Relaxed structures from a DFT study of an O vacancy near the interface of amorphous Al2O3 on amorphous SiO2

They can include metastable forms and reference structures, such as a clean host or a free molecule. Learned potentials proposed many of the starting structures, and made any amorphous part.

A reaction's end (Al52H2O147Si35, charge +2), relaxed in HSE06:
236
Lattice="11 0 0 0 11 0 0 0 24.3453" pbc="T T T"
Al 2.391 8.369 0.037
Al 5.378 1.005 0.129
Al 2.537 2.915 0.147
O 2.889 6.339 0.204
Si 7.13 7.42 0.266
O 1.085 1.962 0.378
Si 8.921 5.162 0.413
O 4.189 8.699 0.375
O 4.108 2.168 0.533
Al 6.029 4.826 0.589
O 2.357 10.269 0.591
Al 0.871 0.221 0.718
Al 10.557 2.822 0.835
O 9.506 1.537 1.187
O 7.679 4.358 1.16
O 6.078 6.547 1.201
Al 9.858 7.765 1.207
O 8.094 8.292 1.287
O 9.584 6.038 1.65
Al 3.821 10.042 1.568
O 5.147 0.193 1.747
O 1.848 7.968 1.692
O 2.677 3.726 1.78
Al 2.408 6.302 1.934
O 5.477 4.116 2.096
Al 4.208 2.959 2.187
O 10.969 3.562 2.396
Al 8.53 1.256 2.533
O 0.642 10.871 2.479
O 10.495 8.555 2.582
Al 7.423 9.101 2.838
Al 1.266 9.199 2.829
O 7.504 10.841 2.768
Al 5.462 6.76 2.925
Al 7.164 4.098 2.986
Al 10.357 5.153 2.992
O 1.239 5.546 3.03
O 5.848 8.432 3.042
O 7.126 2.264 3.114
Al 5.958 0.86 3.247
Al 1.561 3.691 3.203
O 3.717 6.431 3.178
O 3.091 9.873 3.16
O 4.461 1.992 3.643
O 8.796 4.346 3.699
Al 0.358 0.897 3.866
O 9.621 1.314 3.949
O 1.695 2.007 3.911
O 6.404 5.606 3.962
O 8.4 8.557 4.19
O 10.119 6.3 4.306
Al 10.202 8.027 4.298
O 2.817 4.063 4.451
O 0.978 8.56 4.472
Al 3.906 10.27 4.65
Al 3.03 5.764 4.742
O 5.608 10.827 4.704
Al 3.202 2.342 4.985
Al 9.401 2.388 5.333
Al 9.138 5.173 5.318
O 10.861 3.332 5.371
O 0.345 10.904 5.402
O 3.079 0.535 5.6
O 3.561 8.801 5.602
O 4.387 5.772 5.844
Al 6.219 5.939 5.76
Al 7.905 8.195 5.856
Al 1.865 8.345 5.921
O 8.365 3.632 6.062
O 8.049 6.391 6.056
O 1.962 6.604 6.09
O 6.133 7.721 6.212
O 9.884 8.408 6.161
Al 6.435 0.033 6.287
Al 9.847 10.425 6.326
O 7.986 10.011 6.518
Al 1.669 0.168 6.552
O 9.545 1.209 6.646
O 6.57 1.637 6.735
O 3.528 2.968 6.713
O 10.308 5.451 6.708
Al 4.698 8.471 6.882
Al 10.957 3.882 6.998
O 6.074 4.6 7.016
Al 7.098 3.182 7.161
Al 4.305 4.576 7.263
O 1.669 9.522 7.322
O 5.533 9.965 7.289
Al 9.726 6.848 7.564
O 1.268 1.438 7.684
O 1.508 4.215 7.679
Al 1.77 5.935 7.754
O 10.059 10.467 8.149
Al 2.493 2.808 8.246
Al 10.501 1.289 8.277
O 3.452 5.875 8.333
O 10.094 3.075 8.355
O 8.597 8.086 8.359
Al 8.466 9.818 8.373
O 0.369 6.925 8.465
O 3.928 8.706 8.521
O 8.71 5.716 8.766
O 7.346 3.34 8.961
O 4.229 3.666 9.006
Al 2.365 9.368 8.992
Al 5.545 9.569 9.036
Al 8.971 4.048 9.32
Al 7.655 6.999 9.365
O 7.192 10.336 9.365
O 6.136 7.894 9.648
O 4.944 0.09 9.742
Al 5.822 3.672 9.841
O 1.901 2.686 9.936
O 2.349 10.799 9.998
O 10.787 0.955 10.114
Al 3.662 5.282 10.108
O 1.692 5.393 10.2
Al 0.676 6.802 10.187
O 1.822 8.175 10.287
O 5.612 5.315 10.399
Al 6.553 0.638 10.526
Al 1.529 1.202 10.807
O 8.222 1.156 10.82
H 9.455 9.922 10.837
O 9.761 4.212 10.869
Si 9.581 0.373 11.101
O 5.879 2.401 11.089
O 3.923 6.817 11.136
O 7.866 6.81 11.084
Al 5.767 6.964 11.217
Al 3.941 10.795 11.155
Al 1.486 3.899 11.296
O 10.436 7.421 11.441
Si 2.859 7.939 11.606
O 3.288 4.128 11.674
O 3.629 9.262 11.884
O 5.724 10.912 11.958
O 3.01 0.955 12.086
H 0.063 7.778 12.113
O 0.857 2.309 12.16
O 7.549 3.978 12.181
Si 8.938 7.058 12.249
Si 9.132 4.251 12.361
O 10.107 0.547 12.62
Si 6.395 2.961 12.589
O 0.857 4.896 12.624
O 1.827 7.347 12.7
O 6.031 7.728 12.767
O 9.221 5.716 13.046
O 8.547 8.278 13.187
Si 10.699 1.921 13.275
O 9.653 3.122 13.342
O 5.278 3.869 13.317
Si 3.673 4.031 13.272
Si 6.029 0.26 13.515
O 6.828 1.684 13.477
Si 1.584 5.939 13.584
Si 3.175 1.119 13.722
Si 7.015 8.42 13.836
O 3.051 2.71 13.984
O 3.053 5.344 14
O 6.823 10.018 14.114
O 4.603 0.543 14.198
O 2.079 0.21 14.451
O 0.62 6.418 14.75
O 0.043 1.647 14.805
O 6.987 7.715 15.265
Si 0.999 0.614 15.601
Si 10.957 6.518 16.222
O 0.228 10.342 16.157
O 9.782 5.426 16.43
O 10.319 7.988 16.438
O 1.762 1.363 16.77
Si 6.843 7.834 16.878
O 1.15 6.28 17.256
O 5.377 7.287 17.25
Si 10.668 9.322 17.284
O 7.085 9.408 17.297
O 7.781 6.709 17.546
O 8.134 1.173 17.597
O 1.71 3.763 17.654
Si 8.82 5.499 17.75
O 8.174 3.998 17.931
O 3.195 8.325 17.935
Si 1.851 2.237 18.107
O 9.428 9.969 18.058
Si 7.947 10.582 18.083
Si 1.858 5.246 18.256
O 3.411 5.694 18.288
Si 4.205 7.114 18.313
O 0.703 8.958 18.447
Si 7.991 2.51 18.581
O 3.289 1.988 18.8
O 9.737 6.049 18.97
Si 2.195 8.993 19.004
O 0.734 1.737 19.185
O 6.51 2.28 19.225
O 2.592 10.516 19.239
O 7.26 10.76 19.547
O 1.098 5.24 19.691
O 9.041 2.428 19.834
Si 3.313 0.789 19.89
O 4.722 7.267 19.855
Si 6.313 0.946 20.144
O 4.811 0.403 20.208
Si 10.656 5.732 20.267
O 2.346 8.124 20.363
Si 0.791 1.406 20.787
O 9.713 4.699 21.062
Si 3.672 7.52 21.068
O 2.377 1.247 21.156
Si 9.567 3.13 21.208
O 10.976 0.106 21.26
O 10.977 6.83 21.37
O 0.059 2.605 21.573
O 6.606 1.322 21.661
O 3.387 6.193 21.929
O 4.31 8.614 22.071
O 9.921 8.974 22.107
O 8.551 2.835 22.426
Si 10.109 10.514 22.505
Si 0 7.864 22.591
O 8.679 0.227 22.7
Si 7.715 1.505 22.799
O 1.507 8.331 22.932
O 2.514 4.068 23.26
Si 3.448 5.364 23.304
Si 5.052 9.148 23.362
O 5.091 10.718 23.401
O 6.476 8.388 23.546
O 4.974 4.914 23.626
O 7.992 6.226 23.903
O 10.83 10.527 23.934
O 10.454 7.348 24.028
O 6.912 1.71 24.188
O 10.02 4.177 24.223

A reaction's end (Al52H2O147Si35, charge +2), relaxed in HSE06:
236
Lattice="11 0 0 0 11 0 0 0 24.3453" pbc="T T T"
Al 2.398 8.363 0.027
Al 5.38 1 0.118
Al 2.538 2.913 0.131
O 2.896 6.335 0.19
Si 7.138 7.414 0.266
O 1.088 1.958 0.378
Si 8.928 5.156 0.415
O 4.197 8.693 0.356
O 4.104 2.158 0.522
Al 6.038 4.818 0.582
O 2.369 10.265 0.583
Al 0.885 0.214 0.715
Al 10.558 2.814 0.836
O 9.503 1.531 1.187
O 7.686 4.351 1.161
O 6.083 6.54 1.196
Al 9.869 7.757 1.205
O 8.104 8.285 1.287
Al 3.83 10.03 1.56
O 5.153 0.185 1.738
O 9.587 6.033 1.653
O 1.855 7.962 1.682
O 2.678 3.727 1.764
Al 2.412 6.293 1.922
O 5.48 4.101 2.083
Al 4.206 2.952 2.174
O 10.964 3.556 2.398
Al 8.53 1.249 2.535
O 0.649 10.858 2.476
O 10.505 8.541 2.585
Al 7.428 9.091 2.837
Al 1.274 9.184 2.83
O 7.506 10.832 2.775
Al 5.459 6.753 2.918
Al 7.163 4.091 2.984
Al 10.356 5.147 2.997
O 1.236 5.543 3.017
O 5.851 8.426 3.033
O 7.125 2.256 3.116
Al 5.955 0.854 3.24
Al 1.563 3.69 3.186
O 3.714 6.428 3.175
O 3.096 9.86 3.153
O 4.455 1.986 3.632
O 8.796 4.338 3.707
Al 0.361 0.886 3.86
O 9.627 1.311 3.946
O 1.69 2.004 3.899
O 6.394 5.591 3.949
O 8.404 8.541 4.189
O 10.126 6.289 4.319
Al 10.209 8.016 4.3
O 2.814 4.062 4.434
O 0.987 8.547 4.479
Al 3.896 10.265 4.646
Al 3.021 5.762 4.744
O 5.598 10.825 4.703
Al 3.193 2.342 4.972
Al 9.41 2.384 5.331
Al 9.131 5.167 5.328
O 10.867 3.324 5.396
O 0.349 10.898 5.402
O 3.076 0.536 5.594
O 3.553 8.809 5.616
Al 6.208 5.926 5.75
O 4.384 5.753 5.836
Al 7.898 8.168 5.851
Al 1.859 8.334 5.942
O 8.02 6.37 6.031
O 8.365 3.612 6.069
O 1.971 6.594 6.113
O 6.12 7.716 6.191
O 9.889 8.418 6.162
Al 6.425 0.028 6.278
Al 9.857 10.399 6.328
O 7.982 10.01 6.495
Al 1.672 0.17 6.551
O 9.55 1.188 6.635
O 3.501 2.964 6.695
O 10.282 5.449 6.727
O 6.57 1.618 6.768
Al 4.701 8.47 6.884
Al 10.952 3.89 7.016
O 6.066 4.582 7.014
Al 7.095 3.173 7.166
Al 4.296 4.559 7.254
O 1.656 9.534 7.331
O 5.568 9.948 7.309
Al 9.765 6.856 7.611
O 1.256 1.424 7.703
O 1.499 4.219 7.701
Al 1.781 5.941 7.807
Al 10.486 1.282 8.243
O 10.008 10.474 8.19
Al 2.494 2.815 8.257
O 3.476 5.853 8.34
O 8.561 8.08 8.326
Al 8.402 9.813 8.319
O 10.082 3.054 8.373
O 0.404 6.967 8.444
O 3.918 8.717 8.512
O 8.729 5.715 8.791
O 7.336 3.333 8.971
O 4.2 3.603 8.986
Al 2.359 9.378 9.001
Al 5.54 9.538 9.051
Al 8.96 4.048 9.337
Al 7.659 6.992 9.379
O 7.207 10.32 9.418
O 6.125 7.882 9.625
O 4.934 0.069 9.745
Al 5.785 3.654 9.825
O 1.849 2.703 9.944
O 2.349 10.825 10.006
Al 3.647 5.315 10.126
O 10.785 0.917 10.18
O 1.665 5.449 10.181
Al 0.614 6.888 10.221
O 1.833 8.209 10.287
O 5.552 5.277 10.402
Al 6.5 0.63 10.529
O 8.189 1.131 10.842
Al 1.593 1.23 10.855
O 9.726 4.076 10.907
H 9.714 9.862 10.965
O 5.894 2.398 11.092
O 7.711 6.719 11.103
O 3.932 6.845 11.123
O 10.211 7.401 11.085
Si 9.614 0.711 11.246
Al 5.786 6.938 11.232
Al 3.933 10.78 11.167
Al 1.45 3.957 11.268
Si 2.849 7.946 11.613
H 9.344 9.822 11.648
O 3.249 4.137 11.668
O 3.609 9.275 11.914
O 5.707 10.916 11.969
O 3.025 0.969 12.095
Si 8.981 7.094 12.079
O 0.85 2.322 12.197
O 7.557 3.973 12.266
Si 9.134 4.304 12.406
Si 6.378 2.97 12.607
O 0.822 4.905 12.613
O 1.856 7.333 12.7
O 10.034 0.7 12.765
O 5.983 7.746 12.78
O 9.237 5.798 12.984
O 8.521 8.346 12.998
O 5.24 3.866 13.305
Si 3.635 4.037 13.269
Si 10.754 2.063 13.403
Si 6.02 0.254 13.529
O 6.81 1.683 13.485
O 9.699 3.246 13.458
Si 1.552 5.964 13.562
Si 3.176 1.119 13.74
Si 7.042 8.421 13.781
O 3.037 2.707 13.992
O 3.007 5.33 14.006
O 6.842 10.021 14.099
O 4.595 0.531 14.219
O 2.057 0.221 14.447
O 0.601 6.417 14.746
O 0.11 1.739 14.911
O 7.096 7.726 15.223
Si 1.037 0.63 15.651
Si 10.955 6.526 16.214
O 0.219 10.378 16.178
O 9.781 5.433 16.431
O 10.33 8.001 16.443
O 1.853 1.329 16.814
Si 6.878 7.839 16.833
O 1.151 6.279 17.245
O 5.394 7.313 17.186
Si 10.68 9.329 17.295
O 7.114 9.412 17.267
O 7.781 6.708 17.543
O 8.154 1.171 17.596
O 1.744 3.756 17.653
Si 8.824 5.501 17.75
O 8.183 3.997 17.935
O 3.224 8.348 17.915
Si 1.895 2.24 18.134
O 9.443 9.965 18.084
Si 7.962 10.579 18.077
Si 1.878 5.253 18.236
O 3.429 5.713 18.245
Si 4.234 7.129 18.268
O 0.731 8.965 18.442
Si 8.004 2.507 18.581
O 3.32 2.008 18.855
O 9.742 6.05 18.971
Si 2.224 8.999 18.996
O 0.761 1.74 19.196
O 6.521 2.27 19.221
O 2.612 10.523 19.246
O 7.264 10.749 19.537
O 1.12 5.249 19.674
O 9.053 2.425 19.835
O 4.753 7.262 19.815
Si 3.331 0.785 19.921
Si 6.327 0.938 20.142
O 4.827 0.389 20.23
Si 10.676 5.732 20.257
O 2.381 8.117 20.345
Si 0.803 1.393 20.797
Si 3.712 7.509 21.038
O 9.746 4.691 21.058
O 2.385 1.227 21.183
Si 9.582 3.125 21.21
O 10.982 0.091 21.254
O 10.991 6.832 21.361
O 0.067 2.587 21.585
O 6.627 1.321 21.655
O 3.419 6.188 21.909
O 4.35 8.602 22.045
O 9.922 8.966 22.115
O 8.56 2.841 22.426
Si 10.116 10.507 22.506
Si 0.009 7.859 22.588
O 8.693 0.23 22.705
Si 7.727 1.508 22.8
O 1.515 8.332 22.922
O 2.525 4.067 23.242
Si 3.462 5.362 23.289
Si 5.066 9.141 23.347
O 5.1 10.712 23.388
O 6.491 8.387 23.547
O 4.985 4.907 23.618
O 8.001 6.22 23.903
O 10.841 10.522 23.933
O 10.471 7.339 24.028
O 6.913 1.711 24.183
O 10.028 4.172 24.225
